Relaxed structures: Ti(0001) on NaF(001) (rock salt structure)

The metal film is strained to fit the substrate, and the learned potential PET-MAD placed it. DFT then relaxed the substrate's upper half and the film's two nearest planes, with the rest of the film rigid.

The strained film alone (60 Ti atoms), relaxed in r2SCAN+rVV10:
60
Lattice="3.2319 9.6958 0 -9.6958 3.2319 0 0 0 28.0231" pbc="T T F"
Ti 0.675 5.927 15.172
Ti -3.444 8.727 15.253
Ti -2.352 1.181 15.438
Ti -3.661 3.742 15.372
Ti -6.453 3.954 15.439
Ti -9.254 4.171 15.43
Ti -0.88 3.571 15.525
Ti -4.947 6.373 15.518
Ti -7.778 6.567 15.538
Ti 2.088 8.252 15.533
Ti -0.683 8.462 15.544
Ti -6.262 8.892 15.493
Ti -1.958 11.073 15.529
Ti -4.724 11.276 15.514
Ti -2.122 6.087 15.553
Ti -0.803 1.918 17.671
Ti -3.625 2.164 17.674
Ti -6.459 2.4 17.726
Ti 0.639 4.385 17.66
Ti -4.918 4.72 17.669
Ti -7.748 4.914 17.682
Ti 2.162 6.633 17.692
Ti -0.545 6.837 17.675
Ti -3.401 7.175 17.665
Ti 0.839 9.314 17.72
Ti -1.983 9.471 17.714
Ti -4.699 9.648 17.665
Ti -6.04 12.276 17.694
Ti -2.203 4.49 17.754
Ti -6.239 7.295 17.755
Ti -2.462 1.119 20.157
Ti -0.953 3.489 20.157
Ti -3.754 3.705 20.157
Ti -6.555 3.92 20.157
Ti -9.356 4.136 20.157
Ti 0.555 5.859 20.157
Ti -2.246 6.075 20.157
Ti -5.047 6.29 20.157
Ti -7.848 6.506 20.157
Ti 2.063 8.23 20.157
Ti -0.738 8.445 20.157
Ti -3.539 8.66 20.157
Ti -6.34 8.876 20.157
Ti -2.031 11.031 20.157
Ti -4.832 11.246 20.157
Ti -1.025 1.837 22.47
Ti -3.826 2.053 22.47
Ti -6.627 2.268 22.47
Ti 0.483 4.208 22.47
Ti -2.318 4.423 22.47
Ti -5.119 4.638 22.47
Ti -7.92 4.854 22.47
Ti 1.991 6.578 22.47
Ti -0.81 6.793 22.47
Ti -3.611 7.009 22.47
Ti -6.412 7.224 22.47
Ti 0.698 9.163 22.47
Ti -2.103 9.379 22.47
Ti -4.904 9.594 22.47
Ti -6.196 12.18 22.47

The substrate's slab alone (40 F and 40 Na atoms), relaxed in r2SCAN+rVV10:
80
Lattice="3.2319 9.6958 0 -9.6958 3.2319 0 0 0 28.0231" pbc="T T F"
F -1.614 1.613 5.5
Na -6.463 3.228 5.533
Na -3.231 3.228 5.533
Na 0.001 3.228 5.533
F -8.078 4.845 5.5
F -4.846 4.845 5.5
F -1.614 4.845 5.5
Na -6.463 6.46 5.533
Na -3.231 6.46 5.533
Na 0.001 6.46 5.533
F -8.078 8.077 5.5
F -4.846 8.077 5.5
F -1.614 8.077 5.5
F 1.618 8.077 5.5
Na -6.463 9.692 5.533
Na -3.231 9.692 5.533
Na 0.001 9.692 5.533
F -4.846 11.309 5.5
F -1.614 11.309 5.5
Na -6.463 12.924 5.533
F 0 0 7.819
Na -4.848 1.616 7.819
Na -1.616 1.616 7.819
F -6.464 3.232 7.819
F -3.232 3.232 7.819
F 0 3.232 7.819
Na -8.08 4.848 7.819
Na -4.848 4.848 7.819
Na -1.616 4.848 7.819
Na 1.616 4.848 7.819
F -6.464 6.464 7.819
F -3.232 6.464 7.819
F 0 6.464 7.819
Na -4.848 8.08 7.819
Na -1.616 8.08 7.819
Na 1.616 8.08 7.819
F -6.464 9.696 7.819
F -3.232 9.696 7.819
F 0 9.696 7.819
Na -4.848 11.312 7.819
Na 0 0 10.105
F -4.848 1.616 10.105
F -1.616 1.616 10.105
Na -6.464 3.232 10.105
Na -3.232 3.232 10.105
Na 0 3.232 10.105
F -8.08 4.848 10.105
F -4.848 4.848 10.105
F -1.616 4.848 10.105
F 1.616 4.848 10.105
Na -6.464 6.464 10.105
Na -3.232 6.464 10.105
Na 0 6.464 10.105
F -4.848 8.08 10.105
F -1.616 8.08 10.105
F 1.616 8.08 10.105
Na -6.464 9.696 10.105
Na -3.232 9.696 10.105
Na 0 9.696 10.105
F -4.848 11.312 10.105
F 0 0.001 12.426
Na -4.848 1.617 12.388
Na -1.616 1.617 12.388
F -6.464 3.233 12.426
F -3.232 3.233 12.426
F 0 3.233 12.426
Na -8.08 4.849 12.388
Na -4.848 4.849 12.388
Na -1.616 4.849 12.388
Na 1.616 4.849 12.388
F -6.464 6.465 12.426
F -3.232 6.465 12.426
F 0 6.465 12.426
Na -4.848 8.081 12.388
Na -1.616 8.081 12.388
Na 1.616 8.081 12.388
F -6.464 9.697 12.426
F -3.232 9.697 12.426
F 0 9.697 12.426
Na -4.848 11.313 12.388

The strained film alone (60 Ti atoms), relaxed in r2SCAN+rVV10:
60
Lattice="3.2319 9.6958 0 -9.6958 3.2319 0 0 0 28.0231" pbc="T T F"
Ti -2.359 1.285 14.628
Ti -0.851 3.655 14.628
Ti -3.652 3.871 14.628
Ti -6.453 4.086 14.628
Ti -9.254 4.302 14.628
Ti 0.657 6.026 14.628
Ti -2.144 6.241 14.628
Ti -4.945 6.456 14.628
Ti -7.746 6.672 14.628
Ti 2.165 8.396 14.628
Ti -0.636 8.611 14.628
Ti -3.437 8.827 14.628
Ti -6.238 9.042 14.628
Ti -1.928 11.197 14.628
Ti -4.73 11.412 14.628
Ti -0.84 2.046 16.855
Ti -3.641 2.262 16.855
Ti -6.442 2.477 16.855
Ti 0.669 4.416 16.855
Ti -2.132 4.632 16.855
Ti -4.933 4.847 16.855
Ti -7.734 5.063 16.855
Ti 2.177 6.786 16.855
Ti -0.624 7.002 16.855
Ti -3.425 7.217 16.855
Ti -6.226 7.433 16.855
Ti 0.884 9.372 16.855
Ti -1.917 9.588 16.855
Ti -4.718 9.803 16.855
Ti -6.011 12.388 16.855
Ti -2.433 1.25 19.313
Ti -0.925 3.62 19.313
Ti -3.726 3.836 19.313
Ti -6.527 4.051 19.313
Ti -9.328 4.267 19.313
Ti 0.583 5.99 19.313
Ti -2.218 6.206 19.313
Ti -5.019 6.421 19.313
Ti -7.82 6.637 19.313
Ti 2.092 8.361 19.313
Ti -0.71 8.576 19.313
Ti -3.511 8.791 19.313
Ti -6.312 9.007 19.313
Ti -2.002 11.162 19.313
Ti -4.803 11.377 19.313
Ti -0.997 1.968 21.626
Ti -3.798 2.184 21.626
Ti -6.599 2.399 21.626
Ti 0.511 4.339 21.626
Ti -2.29 4.554 21.626
Ti -5.091 4.769 21.626
Ti -7.892 4.985 21.626
Ti 2.02 6.709 21.626
Ti -0.781 6.924 21.626
Ti -3.582 7.139 21.626
Ti -6.383 7.355 21.626
Ti 0.727 9.294 21.626
Ti -2.074 9.51 21.626
Ti -4.875 9.725 21.626
Ti -6.168 12.311 21.626
